Relaxed structures from a DFT study of these cases:
- Rh (Fm-3m)
- pseudomorphic Rh on W(100)

They can include metastable forms and reference structures, such as a clean host or a free molecule. Learned potentials proposed many of the starting structures, and made any amorphous part.

Whole layers (RhW10, net moment 1 μB), relaxed in r2SCAN+rVV10 with the first 2 atoms held:
11
Lattice="3.1616 0 0 0 3.1616 0 0 0 36.2" pbc="T T F"
W 0 0 2
W 1.581 1.581 3.581
W 0 0 5.149
W 1.581 1.581 6.739
W 0 0 8.301
W 1.581 1.581 9.896
W 0 0 11.455
W 1.581 1.581 13.061
W 0 0 14.627
W 1.581 1.581 16.216
Rh 0 0 17.493

Whole layers (RhW10), relaxed in PBEsol with the first 2 atoms held:
11
Lattice="3.1545 0 0 0 3.1545 0 0 0 36.1185" pbc="T T F"
W 0 0 1.996
W 1.577 1.577 3.573
W 0 0 5.133
W 1.577 1.577 6.722
W 3.154 3.154 8.282
W 1.576 1.576 9.873
W 3.153 3.153 11.426
W 1.575 1.575 13.034
W 3.152 3.152 14.593
W 1.575 1.575 16.177
Rh 3.152 3.152 17.451

Whole layers (RhW10), relaxed in rev-vdW-DF2 with the first 2 atoms held:
11
Lattice="3.172 0 0 0 3.172 0 0 0 36.3191" pbc="T T F"
W 0 0 2.007
W 1.586 1.586 3.593
W 0 0 5.164
W 1.586 1.586 6.761
W 0 0 8.329
W 1.586 1.586 9.929
W 0 0 11.491
W 1.586 1.586 13.107
W 0 0 14.675
W 1.586 1.586 16.264
Rh 0 0 17.561

Whole layers (RhW10), relaxed in RPBE with the first 2 atoms held:
11
Lattice="3.1975 0 0 0 3.1975 0 0 0 36.6112" pbc="T T F"
W 0 0 2.023
W 1.599 1.599 3.621
W 0 0 5.207
W 1.599 1.599 6.815
W 0 0 8.395
W 1.599 1.599 10.009
W 0 0 11.583
W 1.599 1.599 13.209
W 0 0 14.791
W 1.599 1.599 16.391
Rh 0 0 17.707

Whole layers (Rh2W10, net moment 0.3 μB), relaxed in r2SCAN+rVV10 with the first 2 atoms held:
12
Lattice="3.1616 0 0 0 3.1616 0 0 0 36.2" pbc="T T F"
W 0 0 2
W 1.581 1.581 3.581
W 0 0 5.151
W 1.581 1.581 6.737
W 0 0 8.306
W 1.581 1.581 9.898
W 0 0 11.459
W 1.581 1.581 13.061
W 0 0 14.616
W 1.581 1.581 16.246
Rh 0 0 17.472
Rh 1.581 1.581 18.859

Whole layers (Rh2W10), relaxed in PBEsol with the first 2 atoms held:
12
Lattice="3.1545 0 0 0 3.1545 0 0 0 36.1185" pbc="T T F"
W 0 0 1.996
W 1.577 1.577 3.573
W 0 0 5.137
W 1.577 1.577 6.719
W 0 0 8.286
W 1.577 1.577 9.873
W 0 0 11.431
W 1.577 1.577 13.031
W 0 0 14.586
W 1.577 1.577 16.209
Rh 0 0 17.441
Rh 1.577 1.577 18.808

Whole layers (Rh2W10), relaxed in rev-vdW-DF2 with the first 2 atoms held:
12
Lattice="3.172 0 0 0 3.172 0 0 0 36.3191" pbc="T T F"
W 0 0 2.007
W 1.586 1.586 3.593
W 0 0 5.167
W 1.586 1.586 6.758
W 0 0 8.333
W 1.586 1.586 9.928
W 0 0 11.495
W 1.586 1.586 13.105
W 0 0 14.667
W 1.586 1.586 16.3
Rh 0 0 17.535
Rh 1.586 1.586 18.93

Whole layers (Rh2W10), relaxed in RPBE with the first 2 atoms held:
12
Lattice="3.1975 0 0 0 3.1975 0 0 0 36.6112" pbc="T T F"
W 0 0 2.023
W 1.599 1.599 3.621
W 0 0 5.211
W 1.599 1.599 6.812
W 0 0 8.4
W 1.599 1.599 10.008
W 0 0 11.587
W 1.599 1.599 13.209
W 0 0 14.781
W 1.599 1.599 16.432
Rh 0 0 17.668
Rh 1.599 1.599 19.093

Whole layers (Rh3W10, net moment 0.8 μB), relaxed in r2SCAN+rVV10 with the first 2 atoms held:
13
Lattice="3.1616 0 0 0 3.1616 0 0 0 36.2" pbc="T T F"
W 0 0 2
W 1.581 1.581 3.581
W 0 0 5.149
W 1.581 1.581 6.737
W 0 0 8.305
W 1.581 1.581 9.896
W 0 0 11.461
W 1.581 1.581 13.057
W 0 0 14.629
W 1.581 1.581 16.233
Rh 0 0 17.507
Rh 1.581 1.581 19.003
Rh 0 0 20.219

Whole layers (Rh3W10), relaxed in PBEsol with the first 2 atoms held:
13
Lattice="3.1545 0 0 0 3.1545 0 0 0 36.1185" pbc="T T F"
W 0 0 1.995
W 1.577 1.577 3.573
W 0 0 5.134
W 1.578 1.578 6.721
W 0.002 0.002 8.285
W 1.58 1.58 9.872
W 0.003 0.003 11.432
W 1.581 1.581 13.028
W 0.003 0.003 14.598
W 1.581 1.581 16.194
Rh 0.003 0.003 17.48
Rh 1.581 1.581 18.942
Rh 0.003 0.003 20.171

Whole layers (Rh3W10), relaxed in rev-vdW-DF2 with the first 2 atoms held:
13
Lattice="3.172 0 0 0 3.172 0 0 0 36.3191" pbc="T T F"
W 0 0 2.007
W 1.586 1.586 3.593
W 0 0 5.164
W 1.586 1.586 6.759
W 0 0 8.332
W 1.586 1.586 9.927
W 0 0 11.496
W 1.586 1.586 13.101
W 0 0 14.678
W 1.586 1.586 16.285
Rh 0 0 17.569
Rh 1.586 1.586 19.064
Rh 0 0 20.307

Whole layers (Rh3W10), relaxed in RPBE with the first 2 atoms held:
13
Lattice="3.1975 0 0 0 3.1975 0 0 0 36.6112" pbc="T T F"
W 0 0 2.023
W 1.599 1.599 3.621
W 0 0 5.208
W 1.599 1.599 6.814
W 0 0 8.399
W 1.599 1.599 10.008
W 0 0 11.589
W 1.599 1.599 13.206
W 0 0 14.794
W 1.599 1.599 16.417
Rh 0 0 17.703
Rh 1.599 1.599 19.241
Rh 0 0 20.495

Whole layers (RhW10, net moment 0.8 μB), relaxed in r2SCAN+rVV10 with the first 2 atoms held:
11
Lattice="3.1616 0 0 0 3.1616 0 0 0 36.2" pbc="T T F"
W 0 0 2
W 1.581 1.581 3.581
W 0 0 5.153
W 1.581 1.581 6.736
W 0 0 8.31
W 1.581 1.581 9.895
W 0 0 11.46
W 1.581 1.581 13.063
W 0 0 14.59
Rh 1.581 1.581 16.186
W 0 0 17.289

Whole layers (RhW10), relaxed in PBEsol with the first 2 atoms held:
11
Lattice="3.1545 0 0 0 3.1545 0 0 0 36.1185" pbc="T T F"
W 0 0 1.996
W 1.577 1.577 3.573
W 0 0 5.137
W 1.578 1.578 6.719
W 0.001 0.001 8.288
W 1.579 1.579 9.87
W 0.002 0.002 11.432
W 1.58 1.58 13.031
W 0.003 0.003 14.553
Rh 1.58 1.58 16.153
W 0.003 0.003 17.295

Whole layers (RhW10), relaxed in rev-vdW-DF2 with the first 2 atoms held:
11
Lattice="3.172 0 0 0 3.172 0 0 0 36.3191" pbc="T T F"
W 0 0 2.007
W 1.586 1.586 3.593
W 0 0 5.168
W 1.586 1.586 6.758
W 0 0 8.335
W 1.586 1.586 9.927
W 0 0 11.496
W 1.586 1.586 13.107
W 0 0 14.63
Rh 1.586 1.586 16.25
W 0 0 17.4

Whole layers (RhW10), relaxed in RPBE with the first 2 atoms held:
11
Lattice="3.1975 0 0 0 3.1975 0 0 0 36.6112" pbc="T T F"
W 0 0 2.023
W 1.599 1.599 3.621
W 0 0 5.212
W 1.6 1.6 6.813
W 0.001 0.001 8.403
W 1.601 1.601 10.007
W 0.002 0.002 11.588
W 1.601 1.601 13.212
W 0.003 0.003 14.751
Rh 1.602 1.602 16.386
W 0.003 0.003 17.524
